Relaxed structures from a DFT study of Cl substituting for Ti at the coincidence interface of C54 TiSi2(001) with Ti-terminated TiN(111)

They can include metastable forms and reference structures, such as a clean host or a free molecule. Learned potentials proposed many of the starting structures, and made any amorphous part.

A periodic cell (1 Cl, 64 Si and 31 Ti atoms), relaxed in r2SCAN:
96
Lattice="9.5577 0 0 4.7789 8.228 8.5215 4.7789 -8.228 8.5215" pbc="T T T"
Ti 1.734 -1.978 2.167
Ti 6.517 -1.953 2.173
Si 4.118 -0.655 2.174
Si 8.912 -0.668 2.168
Si 1.73 0.791 2.173
Si 6.522 0.791 2.172
Si 5.343 2.827 4.247
Ti 2.903 -4.069 4.284
Ti 7.695 -4.002 4.338
Si 5.307 -2.713 4.293
Si 10.102 -2.728 4.291
Si 2.92 -1.26 4.305
Si 7.719 -1.257 4.297
Ti 5.326 0.06 4.287
Ti 10.107 0.074 4.304
Si 2.94 1.399 4.287
Si 7.722 1.4 4.275
Si 10.108 2.834 4.286
Si 4.189 3.459 6.317
Ti 11.285 -6.1 6.419
Si 4.108 -4.754 6.421
Si 8.922 -4.774 6.426
Si 6.502 -3.311 6.431
Si 11.289 -3.325 6.417
Ti 4.126 -1.977 6.427
Ti 8.897 -2.005 6.412
Si 6.517 -0.628 6.421
Si 11.296 -0.65 6.438
Si 4.148 0.819 6.43
Si 8.886 0.774 6.403
Ti 6.538 2.139 6.379
Ti 11.313 2.12 6.405
Si 8.921 3.468 6.411
Si 6.532 4.922 6.394
Si 11.316 4.896 6.412
Ti 6.513 -6.092 6.454
Si 12.56 3.05 8.376
Si 12.493 -5.382 8.545
Ti 5.323 -4.053 8.54
Si 7.701 -2.726 8.543
Si 12.496 -2.718 8.538
Si 10.075 -1.29 8.547
Si 5.357 1.493 8.517
Si 10.029 1.479 8.48
Si 7.691 2.87 8.534
Ti 5.317 4.223 8.508
Si 7.701 5.526 8.542
Ti 7.705 -8.159 8.585
Ti 12.49 -8.136 8.564
Si 5.32 -6.824 8.559
Si 10.117 -6.806 8.573
Si 7.721 -5.382 8.556
Ti 10.106 -4.036 8.557
Si 5.34 -1.206 8.551
Ti 7.699 0.091 8.558
Ti 12.494 0.085 8.58
Ti 10.124 4.186 8.557
Si 12.495 5.563 8.585
Si 5.317 6.975 8.562
Si 10.092 6.972 8.569
Cl 12.755 1.757 10.423
Si 10.836 0.502 10.509
Ti 8.903 -6.11 10.676
Ti 13.683 -6.114 10.678
Si 6.512 -4.789 10.67
Si 11.307 -4.768 10.665
Si 13.688 -3.375 10.678
Si 8.904 -3.346 10.672
Ti 6.516 -2.034 10.682
Ti 11.301 -2.008 10.677
Si 13.746 -0.909 10.698
Si 8.758 -0.745 10.729
Si 6.465 0.781 10.699
Ti 8.86 2.123 10.68
Si 6.468 3.452 10.662
Si 8.835 4.942 10.672
Si 13.703 4.935 10.7
Si 11.044 3.672 10.795
Si 14.783 2.772 12.749
Ti 12.49 -4.058 12.808
Ti 7.702 -4.046 12.782
Si 10.098 -2.72 12.804
Si 14.864 -2.74 12.818
Si 12.474 -1.178 12.806
Ti 10.091 0.059 12.828
Si 7.682 1.39 12.819
Si 10.098 2.785 12.835
Si 7.674 -1.284 12.851
Ti 14.88 0.02 12.865
Si 12.613 1.394 12.975
Ti 8.918 -1.994 14.949
Ti 13.693 -1.978 14.94
Si 11.298 -0.635 14.965
Si 16.078 -0.649 14.982
Si 8.901 0.794 14.953
Si 13.715 0.78 15.026

A periodic cell (1 Cl, 64 Si and 31 Ti atoms), relaxed in r2SCAN:
96
Lattice="9.5577 0 0 4.7789 8.228 8.5215 4.7789 -8.228 8.5215" pbc="T T T"
Ti 1.206 -1.975 2.111
Ti 5.977 -1.974 2.113
Si 3.593 -0.655 2.112
Si 8.371 -0.448 2.111
Si 1.214 0.801 2.118
Si 5.972 0.803 2.109
Ti 4.797 0.048 4.232
Si 2.408 1.387 4.232
Si 7.173 1.398 4.232
Si 4.784 2.832 4.238
Si 9.562 2.833 4.23
Ti 2.388 -4.087 4.255
Si 9.598 -2.777 4.268
Si 4.797 -2.73 4.256
Si 2.401 -1.277 4.256
Si 7.177 -1.257 4.263
Ti 9.574 0.062 4.256
Ti 10.731 2.074 6.324
Ti 10.79 -6.156 6.423
Ti 6 -6.141 6.389
Si 3.597 -4.798 6.386
Si 8.375 -4.818 6.38
Si 6.001 -3.359 6.367
Si 10.767 -3.374 6.39
Ti 3.59 -2.021 6.378
Ti 8.367 -2.026 6.371
Si 5.964 -0.685 6.375
Si 10.752 -0.701 6.365
Si 3.587 0.768 6.352
Si 8.347 0.759 6.366
Ti 5.962 2.087 6.358
Si 3.59 3.408 6.369
Si 8.368 3.43 6.36
Si 5.963 4.868 6.382
Si 10.753 4.856 6.358
Si 11.918 2.727 8.417
Ti 7.165 -8.179 8.516
Ti 11.946 -8.163 8.492
Si 4.789 -6.83 8.514
Si 9.554 -6.841 8.515
Si 7.177 -5.395 8.511
Si 11.958 -5.392 8.519
Ti 4.79 -4.063 8.501
Ti 9.565 -4.063 8.516
Si 7.178 -2.739 8.504
Si 11.957 -2.73 8.513
Si 4.776 -1.282 8.515
Si 9.558 -1.299 8.51
Ti 7.155 0.042 8.508
Ti 11.94 0.028 8.478
Si 9.561 1.349 8.49
Si 14.287 1.362 8.492
Si 7.18 2.753 8.461
Ti 9.575 4.141 8.495
Si 7.167 5.498 8.491
Si 11.921 5.45 8.479
Si 4.784 6.971 8.485
Si 9.561 6.95 8.492
Ti 14.296 4.176 8.568
Si 6.264 3.571 10.549
Ti 8.37 -6.117 10.634
Ti 13.149 -6.082 10.634
Si 5.98 -4.774 10.631
Si 10.761 -4.774 10.638
Si 8.37 -3.34 10.636
Si 13.15 -3.306 10.635
Ti 5.984 -2.022 10.63
Ti 10.757 -2.022 10.637
Si 8.37 -0.678 10.634
Si 13.151 -0.648 10.633
Si 5.968 0.731 10.645
Si 10.771 0.73 10.624
Ti 8.37 2.068 10.634
Cl 13.148 3.116 10.634
Si 8.371 4.982 10.635
Si 13.149 5.418 10.636
Si 10.479 3.574 10.72
Ti 12.004 4.176 12.703
Ti 7.178 -4.064 12.755
Ti 11.952 -4.062 12.77
Si 9.565 -2.738 12.763
Si 14.344 -2.73 12.756
Si 7.183 -1.299 12.76
Si 11.965 -1.281 12.753
Ti 9.588 0.043 12.762
Ti 14.36 0.029 12.791
Si 7.179 1.349 12.778
Si 12.011 1.361 12.778
Si 9.563 2.753 12.809
Si 14.379 2.728 12.857
Ti 8.374 -2.027 14.897
Ti 13.152 -2.022 14.889
Si 10.779 -0.685 14.892
Si 15.548 -0.701 14.903
Si 8.396 0.76 14.904
Si 13.155 0.767 14.918

A periodic cell (1 Cl, 64 Si and 31 Ti atoms), relaxed in r2SCAN:
96
Lattice="9.5577 0 0 4.7789 8.228 8.5215 4.7789 -8.228 8.5215" pbc="T T T"
Ti 10.744 -1.989 2.141
Si 3.574 -0.679 2.136
Si 8.371 -0.67 2.133
Si 5.969 0.766 2.127
Si 10.742 0.756 2.119
Ti 5.959 -1.984 2.155
Si 2.375 1.382 4.211
Si 7.182 1.358 4.25
Si 4.791 2.794 4.212
Ti 11.941 -4.082 4.292
Ti 7.161 -4.048 4.276
Si 9.576 -2.761 4.283
Si 4.78 -2.749 4.276
Si 7.192 -1.287 4.264
Si 11.943 -1.293 4.276
Ti 4.787 0.027 4.252
Ti 9.571 0.051 4.272
Si 9.542 2.819 4.25
Si 13.081 0.766 6.322
Ti 5.984 2.103 6.342
Ti 10.74 2.069 6.342
Si 3.645 3.411 6.321
Ti 5.984 -6.151 6.377
Ti 10.741 -6.134 6.376
Si 8.385 -4.824 6.369
Si 13.143 -4.801 6.405
Si 5.978 -3.38 6.409
Si 10.743 -3.369 6.402
Ti 8.355 -2.032 6.401
Ti 13.138 -2.034 6.399
Si 5.991 -0.723 6.379
Si 10.748 -0.707 6.399
Si 8.364 0.764 6.395
Si 8.359 3.411 6.394
Si 5.976 4.883 6.4
Si 10.735 4.9 6.38
Si 4.963 0.956 8.248
Si 11.76 3.218 8.245
Ti 7.169 -8.186 8.527
Ti 11.947 -8.168 8.524
Si 9.551 -6.861 8.505
Si 4.784 -6.849 8.515
Si 7.173 -5.417 8.507
Si 11.942 -5.429 8.516
Ti 9.558 -4.088 8.527
Ti 14.337 -4.106 8.525
Si 7.177 -2.776 8.534
Si 11.945 -2.776 8.523
Si 9.572 -1.318 8.535
Ti 11.977 0.007 8.524
Si 9.602 1.388 8.528
Si 7.12 2.79 8.53
Ti 14.308 4.174 8.524
Si 7.153 5.496 8.534
Si 4.781 6.952 8.523
Si 9.547 6.952 8.536
Si 14.328 -1.41 8.569
Ti 7.2 0.012 8.552
Ti 9.525 4.168 8.552
Si 11.955 5.587 8.566
Cl 13.14 2.09 9.586
Ti 8.362 -6.144 10.633
Ti 13.141 -6.143 10.642
Si 5.979 -4.819 10.648
Si 10.762 -4.809 10.641
Si 8.372 -3.375 10.659
Si 13.135 -3.382 10.656
Ti 5.987 -2.074 10.676
Ti 10.761 -2.067 10.663
Si 13.132 -0.834 10.706
Si 8.387 -0.734 10.684
Si 10.675 0.641 10.674
Si 6.107 0.659 10.739
Ti 8.362 2.087 10.66
Si 6.051 3.533 10.677
Si 10.615 3.515 10.74
Si 8.338 4.91 10.686
Si 13.153 5.011 10.708
Si 12.017 1.446 12.669
Si 14.264 2.731 12.672
Ti 11.933 -4.097 12.792
Ti 16.718 -4.074 12.773
Si 9.561 -2.759 12.796
Si 14.311 -2.764 12.785
Si 11.929 -1.288 12.805
Si 16.724 -1.303 12.797
Ti 9.564 0.034 12.813
Ti 14.344 0.002 12.797
Si 7.185 1.391 12.812
Si 9.54 2.783 12.813
Ti 13.149 -2.025 14.922
Ti 17.923 -2.021 14.919
Si 10.763 -0.682 14.923
Si 15.528 -0.674 14.929
Si 17.923 0.749 14.927
Si 13.12 0.772 14.891

A periodic cell (64 Si and 32 Ti atoms), relaxed in r2SCAN:
96
Lattice="9.5577 0 0 4.7789 8.228 8.5215 4.7789 -8.228 8.5215" pbc="T T T"
Ti 1.194 -2.029 2.127
Ti 5.973 -2.029 2.127
Si 3.585 -0.692 2.128
Si 8.364 -0.692 2.128
Si 1.194 0.753 2.129
Si 5.973 0.753 2.129
Ti 2.389 -4.08 4.26
Ti 7.168 -4.08 4.26
Si 4.779 -2.748 4.258
Si 9.558 -2.748 4.258
Si 2.388 -1.304 4.259
Si 7.167 -1.303 4.259
Ti 4.779 0.034 4.26
Ti 9.558 0.034 4.26
Si 2.389 1.365 4.258
Si 7.168 1.366 4.258
Si 4.777 2.811 4.259
Si 9.556 2.81 4.259
Ti 5.973 -6.143 6.388
Ti 10.752 -6.143 6.388
Si 3.585 -4.806 6.389
Si 8.364 -4.806 6.389
Si 5.973 -3.361 6.39
Si 10.751 -3.361 6.39
Ti 3.584 -2.029 6.388
Ti 8.362 -2.029 6.388
Si 5.974 -0.692 6.389
Si 10.753 -0.692 6.389
Si 3.583 0.753 6.39
Si 8.362 0.753 6.39
Ti 5.973 2.085 6.388
Ti 10.752 2.085 6.388
Si 3.585 3.422 6.389
Si 8.364 3.422 6.389
Si 5.973 4.867 6.39
Si 10.752 4.867 6.39
Ti 7.168 -8.194 8.521
Ti 11.947 -8.194 8.521
Si 4.779 -6.863 8.519
Si 9.558 -6.862 8.519
Si 7.167 -5.418 8.52
Si 11.946 -5.418 8.52
Ti 4.779 -4.08 8.521
Ti 9.558 -4.08 8.521
Si 7.169 -2.748 8.519
Si 11.947 -2.749 8.519
Si 4.778 -1.303 8.52
Si 9.556 -1.304 8.52
Ti 7.168 0.034 8.521
Ti 11.947 0.034 8.521
Si 4.779 1.365 8.519
Si 9.558 1.366 8.519
Si 7.167 2.81 8.52
Si 11.946 2.81 8.52
Ti 4.779 4.148 8.521
Ti 9.558 4.148 8.521
Si 7.169 5.48 8.519
Si 11.947 5.479 8.519
Si 4.778 6.924 8.52
Si 9.556 6.924 8.52
Ti 8.362 -6.143 10.649
Ti 13.141 -6.143 10.649
Si 5.974 -4.806 10.65
Si 10.753 -4.806 10.649
Ti 5.973 -2.03 10.649
Ti 10.752 -2.03 10.649
Si 8.364 -0.692 10.65
Si 13.143 -0.692 10.649
Ti 8.362 2.085 10.649
Ti 13.141 2.084 10.649
Si 5.974 3.422 10.65
Si 10.753 3.422 10.65
Si 8.362 -3.361 10.651
Si 13.141 -3.361 10.65
Si 5.973 0.753 10.651
Si 10.751 0.753 10.651
Si 8.362 4.867 10.651
Si 13.141 4.867 10.65
Ti 7.168 -4.08 12.782
Ti 11.947 -4.08 12.782
Si 9.558 -2.748 12.78
Si 14.337 -2.749 12.78
Si 7.167 -1.304 12.781
Si 11.945 -1.304 12.781
Ti 9.557 0.034 12.782
Ti 14.336 0.034 12.782
Si 7.168 1.365 12.78
Si 11.947 1.366 12.78
Si 9.556 2.811 12.781
Si 14.335 2.81 12.781
Ti 8.362 -2.029 14.909
Ti 13.141 -2.029 14.909
Si 10.753 -0.692 14.91
Si 15.532 -0.692 14.91
Si 8.362 0.753 14.911
Si 13.141 0.753 14.911

A periodic cell (1 Cl, 57 N, 84 Si and 117 Ti atoms), relaxed in r2SCAN with the first 59 atoms held:
259
Lattice="11.873 4.1324 0 2.3153 12.3972 0 -0.4881 -0.3071 22.7451" pbc="T T T"
N 1.489 0.721 18.71
N 5.993 2.881 18.668
N 3.136 3.07 18.7
N 7.623 5.269 18.695
N 4.684 5.479 18.718
N 9.222 7.666 18.739
N 3.45 8.088 18.72
N 10.833 10.036 18.676
N 7.937 10.29 18.726
N 2.166 10.709 18.737
N 12.441 12.46 18.709
N 9.554 12.662 18.678
N 6.671 12.865 18.701
N 11.152 15.067 18.676
N 10.489 5.062 18.759
N 1.853 5.725 18.753
N 12.097 7.457 18.769
N 6.315 7.886 18.763
N 5.061 10.464 18.775
Ti 6.109 4.567 19.762
Ti 10.93 11.698 19.77
Ti 0.026 -0.016 19.913
Ti 4.564 2.109 19.883
Ti 1.655 2.391 19.912
Ti 8.968 4.285 19.94
Ti 7.717 6.919 19.888
Ti 4.81 7.104 19.927
Ti 12.232 9.164 19.925
Ti 9.324 9.356 19.869
Ti 3.497 9.743 19.923
Ti 8.077 11.992 19.931
Ti 5.141 12.143 19.874
Ti 12.467 14.15 19.894
Ti 9.672 14.332 19.906
Ti 3.227 4.673 19.955
Ti 10.572 6.721 20.025
Ti 1.941 7.447 19.95
Ti 6.492 9.552 20.028
Si 1.203 1.204 22.134
Si 3.486 2.709 22.093
Si 8.522 5.519 22.101
Si 6.182 6.657 22.086
Si 1.659 9.376 22.079
Si 10.833 9.557 22.088
Si 8.543 10.79 22.101
Si 3.856 11.013 22.117
Si 8.488 13.602 22.071
Si 10.798 15.091 22.109
Si 3.765 5.577 22.229
Si 1.316 6.602 22.236
Ti 6.071 3.892 22.257
Ti 1.279 3.96 22.319
Ti 10.782 3.991 22.339
Ti 3.899 8.213 22.34
Ti 8.494 8.15 22.325
Ti 6.212 12.269 22.303
Ti 10.915 12.4 22.256
Si 10.831 6.714 22.496
Si 6.184 9.599 22.482
Ti 5.415 2.246 1.522
Ti 12.55 14.64 1.523
Si 7.853 3.647 1.588
Si 3.072 3.655 1.625
Si 5.362 4.992 1.606
Ti 7.796 6.369 1.616
Si 3.026 9.088 1.629
Ti 10.174 10.506 1.589
Si 3.058 11.88 1.616
Si 7.839 11.856 1.645
Si 12.6 11.901 1.593
Si 10.107 13.25 1.57
Si 5.344 13.258 1.59
Ti 0.703 2.208 1.709
Si 10.121 5.016 1.68
Ti 3.041 6.369 1.678
Si 5.478 7.751 1.705
Si 10.161 7.758 1.713
Si 7.796 9.101 1.712
Si 12.492 9.11 1.669
Ti 5.386 10.524 1.704
Ti 3.066 2.237 3.748
Si 5.481 3.619 3.736
Si 10.202 11.917 3.716
Si 7.711 13.259 3.72
Si 12.482 13.271 3.724
Ti 10.135 14.636 3.734
Si 0.658 0.808 3.806
Si 0.719 3.632 3.769
Si 10.229 3.622 3.752
Si 3.034 4.972 3.79
Si 7.764 4.953 3.782
Ti 5.429 6.343 3.802
Ti 10.174 6.36 3.816
Si 7.824 7.735 3.81
Si 3.089 7.757 3.781
Si 5.386 9.102 3.81
Si 10.146 9.138 3.754
Ti 3.033 10.5 3.762
Ti 7.783 10.513 3.792
Ti 12.553 10.522 3.755
Si 5.432 11.933 3.797
Ti 11.346 8.428 5.843
Si 11.314 11.2 5.84
Ti 8.976 12.581 5.831
Si 4.323 1.592 5.886
Si 1.839 2.889 5.869
Si 6.609 2.91 5.906
Ti 4.251 4.291 5.924
Ti 9.013 4.27 5.943
Si 6.666 5.649 5.936
Si 1.883 5.683 5.879
Si 11.414 5.677 5.916
Si 4.181 7.049 5.921
Si 8.938 7.006 5.945
Ti 1.839 8.441 5.858
Ti 6.589 8.399 5.937
Si 8.99 9.749 5.856
Si 4.232 9.828 5.923
Si 6.546 11.186 5.898
Si 11.38 13.969 5.891
Si 13.664 15.311 5.902
Ti 4.193 12.555 5.956
Si 11.262 7.076 7.935
Si 11.334 9.825 7.912
Si 9.017 11.128 7.861
Ti 1.868 4.261 7.979
Si 1.817 7.063 7.994
Si 1.845 9.861 7.954
Si 6.635 9.858 7.995
Ti 11.363 12.511 8.027
Ti 6.557 12.603 8
Si 9.09 13.916 7.964
Si 1.903 1.624 8.056
Si 4.197 2.901 8.104
Ti 6.647 4.254 8.13
Ti 11.439 4.336 8.104
Si 4.252 5.71 8.073
Si 9.017 5.652 8.098
Si 6.54 6.976 8.081
Ti 4.249 8.444 8.086
Ti 8.949 8.437 8.085
Si 4.093 11.122 8.12
Si 11.509 15.206 8.187
Si 8.057 11.915 9.819
Si 12.385 9.09 9.89
Ti 5.718 2.331 10.089
Ti 0.418 2.38 10.091
Ti 2.815 6.194 10.098
Ti 10.168 10.464 10.072
Ti 5.541 10.575 10.137
Ti 7.612 5.935 10.161
Si 3.925 12.59 10.236
Si 8.186 3.324 10.348
Si 5.001 4.927 10.345
Si 6.029 7.914 10.319
Si 2.79 3.524 10.353
Si 10.093 5.159 10.354
Si 9.79 7.796 10.422
Si 12.458 11.687 10.359
Si 10.272 13.099 10.371
Si 3.765 8.471 10.544
Si 7.884 9.491 10.46
Si 6.213 13.139 10.569
Cl 1.935 10.635 10.837
Ti 12.201 9.126 12.383
Ti 8.058 11.936 12.37
Ti -0.018 0.033 12.487
Ti 1.65 2.363 12.518
Ti 3.283 4.789 12.535
Ti 10.593 6.689 12.527
Ti 4.847 7.113 12.505
Ti 1.99 7.388 12.546
Ti 9.696 14.363 12.531
Ti 4.491 2.172 12.565
Ti 8.958 4.371 12.568
Ti 6.176 4.529 12.554
Ti 7.723 7.009 12.558
Ti 9.34 9.327 12.613
Ti 6.423 9.523 12.595
Ti 3.553 9.836 12.594
Ti 10.943 11.736 12.563
Ti 5.175 12.145 12.607
Ti 12.493 14.112 12.582
N 2.995 1.428 13.746
N 0.123 1.665 13.723
N 4.622 3.837 13.723
N 1.734 4.052 13.666
N 9.102 6.025 13.746
N 6.233 6.222 13.716
N 3.345 6.444 13.738
N 10.74 8.378 13.704
N 4.935 8.807 13.736
N 2.056 9.061 13.709
N 12.344 10.778 13.687
N 9.435 11.01 13.714
N 6.575 11.211 13.725
N 8.178 13.597 13.702
N 12.675 15.793 13.701
N 7.5 3.603 13.755
N 7.831 8.62 13.774
N 3.654 11.471 13.756
N 11.037 13.391 13.755
Ti 5.99 2.897 14.938
Ti 3.11 3.101 14.949
Ti 7.607 5.285 14.948
Ti 4.725 5.495 14.943
Ti 1.834 5.704 14.915
Ti 12.108 7.461 14.919
Ti 10.856 10.054 14.925
Ti 12.451 12.455 14.947
Ti 9.552 12.66 14.92
Ti 6.684 12.875 14.94
Ti 1.484 0.711 14.951
Ti 10.485 5.053 14.953
Ti 9.224 7.672 14.974
Ti 6.328 7.882 14.977
Ti 3.443 8.108 14.961
Ti 7.944 10.284 14.953
Ti 5.05 10.486 14.966
Ti 2.173 10.72 14.957
Ti 11.173 15.067 14.96
N -0.011 -0.009 16.236
N 4.485 2.152 16.206
N 1.606 2.381 16.222
N 8.994 4.344 16.225
N 6.1 4.554 16.21
N 3.215 4.77 16.212
N 10.612 6.724 16.226
N 7.725 6.948 16.236
N 4.825 7.165 16.23
N 1.951 7.373 16.218
N 12.219 9.112 16.212
N 9.335 9.329 16.223
N 6.443 9.546 16.239
N 3.562 9.768 16.237
N 10.942 11.718 16.202
N 8.056 11.941 16.218
N 5.184 12.158 16.227
N 12.562 14.124 16.225
N 9.675 14.33 16.206
Ti 2.982 1.428 17.494
Ti 0.113 1.662 17.523
Ti 7.494 3.611 17.468
Ti 4.592 3.826 17.476
Ti 1.722 4.048 17.51
Ti 9.105 5.999 17.516
Ti 6.207 6.22 17.485
Ti 3.337 6.425 17.506
Ti 10.727 8.386 17.508
Ti 7.818 8.602 17.529
Ti 4.951 8.83 17.54
Ti 2.056 9.044 17.5
Ti 12.334 10.777 17.476
Ti 9.44 10.985 17.467
Ti 6.562 11.204 17.518
Ti 3.68 11.438 17.5
Ti 11.062 13.396 17.469
Ti 8.185 13.605 17.475
Ti 12.684 15.792 17.516

A periodic cell (1 Cl, 57 N, 84 Si and 117 Ti atoms), relaxed in r2SCAN with the first 59 atoms held:
259
Lattice="11.873 4.1324 0 2.3153 12.3972 0 -0.4881 -0.3071 22.7451" pbc="T T T"
N 1.489 0.721 18.71
N 5.993 2.881 18.668
N 3.136 3.07 18.7
N 7.623 5.269 18.695
N 4.684 5.479 18.718
N 9.222 7.666 18.739
N 3.45 8.088 18.72
N 10.833 10.036 18.676
N 7.937 10.29 18.726
N 2.166 10.709 18.737
N 12.441 12.46 18.709
N 9.554 12.662 18.678
N 6.671 12.865 18.701
N 11.152 15.067 18.676
N 10.489 5.062 18.759
N 1.853 5.725 18.753
N 12.097 7.457 18.769
N 6.315 7.886 18.763
N 5.061 10.464 18.775
Ti 6.109 4.567 19.762
Ti 10.93 11.698 19.77
Ti 0.026 -0.016 19.913
Ti 4.564 2.109 19.883
Ti 1.655 2.391 19.912
Ti 8.968 4.285 19.94
Ti 7.717 6.919 19.888
Ti 4.81 7.104 19.927
Ti 12.232 9.164 19.925
Ti 9.324 9.356 19.869
Ti 3.497 9.743 19.923
Ti 8.077 11.992 19.931
Ti 5.141 12.143 19.874
Ti 12.467 14.15 19.894
Ti 9.672 14.332 19.906
Ti 3.227 4.673 19.955
Ti 10.572 6.721 20.025
Ti 1.941 7.447 19.95
Ti 6.492 9.552 20.028
Si 1.203 1.204 22.134
Si 3.486 2.709 22.093
Si 8.522 5.519 22.101
Si 6.182 6.657 22.086
Si 1.659 9.376 22.079
Si 10.833 9.557 22.088
Si 8.543 10.79 22.101
Si 3.856 11.013 22.117
Si 8.488 13.602 22.071
Si 10.798 15.091 22.109
Si 3.765 5.577 22.229
Si 1.316 6.602 22.236
Ti 6.071 3.892 22.257
Ti 1.279 3.96 22.319
Ti 10.782 3.991 22.339
Ti 3.899 8.213 22.34
Ti 8.494 8.15 22.325
Ti 6.212 12.269 22.303
Ti 10.915 12.4 22.256
Si 10.831 6.714 22.496
Si 6.184 9.599 22.482
Ti 5.425 2.277 1.516
Ti 12.56 14.67 1.528
Si 3.083 3.688 1.625
Si 7.865 3.674 1.583
Si 5.374 5.021 1.596
Ti 7.809 6.4 1.612
Si 3.036 9.128 1.636
Ti 10.186 10.535 1.591
Si 3.067 11.913 1.628
Si 7.849 11.886 1.64
Si 12.614 11.931 1.593
Si 5.353 13.29 1.589
Si 10.117 13.281 1.568
Ti 0.711 2.245 1.718
Si 10.133 5.046 1.687
Ti 3.055 6.405 1.682
Si 5.488 7.79 1.692
Si 10.177 7.792 1.717
Si 7.812 9.134 1.712
Si 12.502 9.141 1.677
Ti 5.396 10.563 1.695
Ti 3.05 2.28 3.748
Si 5.476 3.659 3.724
Si 10.212 11.957 3.71
Si 7.721 13.302 3.703
Si 12.491 13.307 3.733
Ti 10.144 14.676 3.731
Si 0.646 0.854 3.82
Si 0.722 3.678 3.792
Si 10.233 3.66 3.767
Si 3.029 5.007 3.785
Si 7.776 4.988 3.766
Ti 5.428 6.383 3.771
Ti 10.183 6.4 3.827
Si 3.083 7.803 3.789
Si 7.838 7.768 3.803
Si 5.387 9.151 3.789
Si 10.153 9.177 3.772
Ti 3.028 10.544 3.787
Ti 7.791 10.554 3.787
Ti 12.558 10.566 3.764
Si 5.43 11.966 3.795
Si 4.316 1.636 5.844
Si 11.332 11.291 5.838
Ti 8.977 12.633 5.819
Si 1.83 2.937 5.906
Si 6.611 2.972 5.874
Ti 4.273 4.365 5.919
Ti 9.013 4.378 5.947
Si 1.903 5.746 5.887
Si 6.674 5.731 5.899
Si 4.223 7.103 5.901
Ti 1.862 8.523 5.893
Ti 6.61 8.485 5.886
Ti 11.348 8.482 5.877
Si 9.008 9.849 5.872
Si 4.27 9.884 5.918
Si 6.564 11.238 5.888
Ti 4.22 12.636 5.947
Si 11.392 14.046 5.884
Si 13.671 15.41 5.93
Si 11.418 5.74 5.962
Si 8.949 7.077 5.964
Si 11.335 9.942 7.896
Si 8.99 11.236 7.913
Si 9.052 13.991 7.928
Si 4.224 2.92 8.017
Ti 1.897 4.343 8.011
Si 6.616 7.042 7.954
Si 1.819 7.099 7.971
Si 11.252 7.149 8.01
Si 1.913 9.938 8.035
Si 6.643 9.874 8.017
Ti 6.575 12.671 7.966
Si 1.936 1.633 8.126
Ti 6.568 4.317 8.09
Si 4.347 5.815 8.092
Ti 4.222 8.483 8.059
Ti 8.966 8.553 8.066
Si 4.193 11.223 8.072
Ti 11.369 12.634 8.051
Si 11.302 15.384 8.081
Ti 11.364 4.384 8.165
Si 8.841 5.813 8.242
Si 12.275 9.107 9.867
Si 7.918 11.993 9.878
Ti 5.65 2.21 10.071
Ti 0.447 2.251 10.116
Ti 2.88 6.377 10.121
Ti 10.195 10.575 10.081
Ti 5.587 10.721 10.11
Si 4.549 4.438 10.189
Si 2.633 9.062 10.19
Ti 12.613 14.888 10.161
Si 7.918 3.49 10.311
Si 3.377 11.996 10.325
Si 10.199 13.18 10.342
Si 5.655 13.383 10.341
Si 9.988 5.167 10.383
Si 9.993 7.9 10.367
Si 7.862 9.476 10.401
Si 12.412 12.013 10.411
Si 2.316 3.754 10.539
Si 4.821 8.372 10.492
Cl 6.575 6.264 10.803
Ti 12.216 9.083 12.383
Ti 8.083 11.909 12.381
Ti 4.453 2.152 12.515
Ti 6.155 4.508 12.463
Ti 10.597 6.671 12.532
Ti 6.422 9.514 12.548
Ti 3.576 9.821 12.481
Ti 5.136 12.145 12.539
Ti 9.687 14.367 12.517
Ti -0.08 0.006 12.553
Ti 1.624 2.366 12.581
Ti 9.015 4.282 12.573
Ti 3.27 4.796 12.595
Ti 7.792 6.953 12.593
Ti 4.861 7.091 12.579
Ti 1.981 7.398 12.568
Ti 9.341 9.303 12.575
Ti 10.946 11.732 12.571
Ti 12.564 14.052 12.625
N 2.987 1.408 13.738
N 0.114 1.645 13.749
N 7.491 3.595 13.743
N 4.628 3.813 13.709
N 1.727 4.046 13.72
N 6.262 6.195 13.746
N 10.738 8.371 13.708
N 4.942 8.798 13.731
N 2.109 9.042 13.732
N 12.345 10.761 13.688
N 9.439 10.989 13.703
N 6.563 11.201 13.677
N 3.656 11.446 13.732
N 11.042 13.387 13.739
N 8.169 13.591 13.671
N 9.116 5.979 13.752
N 3.341 6.443 13.761
N 7.836 8.595 13.756
N 12.673 15.754 13.761
Ti 5.979 2.875 14.911
Ti 1.839 5.694 14.939
Ti 12.101 7.447 14.939
Ti 10.85 10.05 14.917
Ti 7.94 10.272 14.931
Ti 5.06 10.476 14.937
Ti 9.553 12.653 14.914
Ti 6.682 12.861 14.91
Ti 1.49 0.696 14.956
Ti 3.108 3.079 14.953
Ti 10.483 5.048 14.973
Ti 7.613 5.26 14.951
Ti 4.735 5.479 14.954
Ti 9.228 7.662 14.971
Ti 6.341 7.879 14.972
Ti 3.454 8.098 14.964
Ti 2.193 10.698 14.957
Ti 12.453 12.444 14.955
Ti 11.176 15.042 14.969
N -0.006 -0.02 16.241
N 4.488 2.139 16.198
N 1.606 2.373 16.23
N 8.991 4.329 16.23
N 6.104 4.539 16.206
N 3.219 4.761 16.216
N 10.611 6.718 16.238
N 7.73 6.936 16.232
N 4.834 7.155 16.234
N 1.957 7.369 16.227
N 12.215 9.11 16.217
N 9.332 9.323 16.216
N 6.447 9.54 16.231
N 3.574 9.764 16.238
N 10.939 11.713 16.201
N 8.053 11.93 16.204
N 5.187 12.146 16.217
N 12.566 14.114 16.229
N 9.67 14.32 16.202
Ti 2.985 1.423 17.491
Ti 0.115 1.657 17.53
Ti 7.49 3.605 17.468
Ti 4.595 3.822 17.473
Ti 1.725 4.045 17.516
Ti 9.106 5.995 17.521
Ti 6.21 6.218 17.485
Ti 3.34 6.423 17.514
Ti 10.726 8.384 17.511
Ti 7.819 8.6 17.526
Ti 4.955 8.828 17.537
Ti 2.057 9.041 17.503
Ti 12.333 10.777 17.479
Ti 9.438 10.981 17.463
Ti 6.562 11.201 17.509
Ti 3.684 11.433 17.502
Ti 11.059 13.389 17.473
Ti 8.184 13.599 17.47
Ti 12.684 15.786 17.518
